Relaxed structures: Im-3m Na(100) on Pnma PtGe(001)

6 cells of Na(100) on 5 of PtGe(001), with [02-1] along [120]; the film is strained by +2.6% and −0.8% in the plane and −1.0% along its normal. The learned potential PET-MAD placed the film on the substrate, for up to three pairs of terminations. DFT then relaxed up to 6 Å on each side of the interface, with the rest of the substrate held and the rest of the film rigid, and the same atoms of each slab alone.

The interface (Ge40Na36Pt40), relaxed in r2SCAN+rVV10:
116
Lattice="-7.4256 5.7568 0 -3.7128 -11.5136 0 0 0 36" pbc="T T F"
Ge -6.497 -7.48 6.566
Ge -2.784 -7.48 6.566
Ge -6.497 -1.723 6.566
Ge -2.784 -1.723 6.566
Ge -6.497 4.033 6.566
Pt -8.357 -5.816 7.305
Pt -4.644 -5.816 7.305
Pt -8.357 -0.06 7.305
Pt -4.644 -0.059 7.305
Pt -0.931 -0.059 7.305
Pt -4.647 -8.634 7.818
Pt -8.36 -2.877 7.818
Pt -4.647 -2.877 7.818
Pt -0.934 -2.877 7.818
Pt -4.647 2.88 7.818
Ge -10.211 -4.601 8.414
Ge -6.498 -4.601 8.414
Ge -2.785 -4.601 8.414
Ge -6.498 1.155 8.414
Ge -2.785 1.155 8.414
Ge -8.354 -6.86 9.577
Ge -4.641 -6.86 9.577
Ge -8.354 -1.103 9.577
Ge -4.641 -1.103 9.577
Ge -0.929 -1.103 9.577
Pt -6.501 -8.611 10.217
Pt -2.788 -8.611 10.217
Pt -6.501 -2.855 10.217
Pt -2.788 -2.855 10.217
Pt -6.501 2.902 10.217
Pt -10.211 -5.73 10.873
Pt -6.498 -5.73 10.873
Pt -2.785 -5.73 10.873
Pt -6.498 0.027 10.873
Pt -2.785 0.027 10.873
Ge -4.641 -9.705 11.522
Ge -8.354 -3.948 11.522
Ge -4.641 -3.948 11.522
Ge -8.354 1.809 11.522
Ge -4.641 1.809 11.522
Ge -6.515 -7.511 12.607
Ge -2.798 -7.511 12.608
Ge -6.509 -1.754 12.609
Ge -2.797 -1.756 12.607
Ge -6.514 3.999 12.607
Pt -8.361 -5.717 13.269
Pt -4.644 -5.723 13.268
Pt -8.352 0.031 13.27
Pt -4.644 0.033 13.269
Pt -0.928 0.036 13.267
Pt -4.665 -8.607 13.906
Pt -0.949 -2.858 13.905
Pt -8.374 -2.846 13.913
Pt -4.659 -2.847 13.911
Pt -4.665 2.901 13.904
Ge -10.219 -4.601 14.585
Ge -6.499 -4.622 14.58
Ge -2.789 -4.64 14.592
Ge -6.501 1.124 14.6
Ge -2.791 1.129 14.586
Ge -8.37 -6.895 15.699
Ge -4.65 -6.922 15.731
Ge -8.363 -1.154 15.736
Ge -0.924 -1.158 15.709
Ge -4.648 -1.148 15.73
Pt -2.792 -2.882 16.344
Pt -6.53 -8.633 16.353
Pt -2.801 -8.635 16.396
Pt -6.514 -2.878 16.354
Pt -6.491 2.884 16.362
Pt -10.217 -5.694 16.856
Pt -6.504 -5.719 16.861
Pt -2.792 -5.731 16.89
Pt -6.503 0.037 16.896
Pt -2.768 0.038 16.87
Ge -8.351 -4.095 17.747
Ge -4.657 -4.076 17.699
Ge -4.632 1.634 17.747
Ge -8.361 1.677 17.727
Ge -4.692 -9.83 17.753
Na -8.366 -7.159 18.694
Na -0.881 -1.342 18.735
Na -4.7 -7.118 18.802
Na -8.343 -1.373 18.823
Na -4.585 -1.379 18.795
Na -2.867 -4.312 19.94
Na -6.446 -4.285 20.008
Na -10.239 -4.096 20.003
Na -6.506 1.351 19.988
Na -2.816 1.474 20.182
Na -8.669 -6.681 21.893
Na -1.035 -2.105 21.926
Na -5.298 -7.097 22.71
Na -4.403 -1.644 22.69
Na -1.849 -5.55 23.047
Na -7.829 -3.281 23.075
Na -4.048 -10.659 23.265
Na -5.634 1.915 23.333
Na -2.985 -8.23 25.38
Na -8.554 -6.311 25.38
Na -4.841 -4.392 25.38
Na -1.128 -2.473 25.38
Na -6.697 -0.554 25.38
Na -2.985 1.365 25.38
Na -3.922 -11.118 27.435
Na -5.778 -7.281 27.435
Na -2.065 -5.362 27.435
Na -7.635 -3.443 27.435
Na -3.922 -1.524 27.435
Na -5.778 2.314 27.435
Na -2.993 -8.238 29.518
Na -8.562 -6.319 29.518
Na -4.849 -4.4 29.518
Na -1.137 -2.481 29.518
Na -6.706 -0.562 29.518
Na -2.993 1.357 29.518

The strained slab of Im-3m Na(100) alone (Na36), relaxed in r2SCAN+rVV10:
36
Lattice="-7.4256 5.7568 0 -3.7128 -11.5136 0 0 0 24" pbc="T T F"
Na -3.941 -11.102 6.817
Na -5.797 -7.265 6.817
Na -2.085 -5.346 6.817
Na -7.654 -3.427 6.817
Na -3.941 -1.508 6.817
Na -5.797 2.33 6.817
Na -3.014 -8.221 8.94
Na -8.583 -6.302 8.94
Na -4.87 -4.383 8.94
Na -1.157 -2.464 8.94
Na -6.726 -0.545 8.94
Na -3.014 1.374 8.94
Na -3.942 -11.101 10.98
Na -5.798 -7.263 10.98
Na -2.086 -5.344 10.98
Na -7.655 -3.425 10.98
Na -3.942 -1.506 10.98
Na -5.798 2.331 10.98
Na -3.012 -8.219 13.044
Na -8.581 -6.3 13.044
Na -4.868 -4.381 13.044
Na -1.156 -2.462 13.044
Na -6.725 -0.543 13.044
Na -3.012 1.376 13.044
Na -3.949 -11.108 15.099
Na -5.806 -7.27 15.099
Na -2.093 -5.351 15.099
Na -7.662 -3.432 15.099
Na -3.949 -1.513 15.099
Na -5.806 2.325 15.099
Na -3.021 -8.227 17.183
Na -8.59 -6.308 17.183
Na -4.877 -4.389 17.183
Na -1.164 -2.47 17.183
Na -6.733 -0.551 17.183
Na -3.021 1.368 17.183
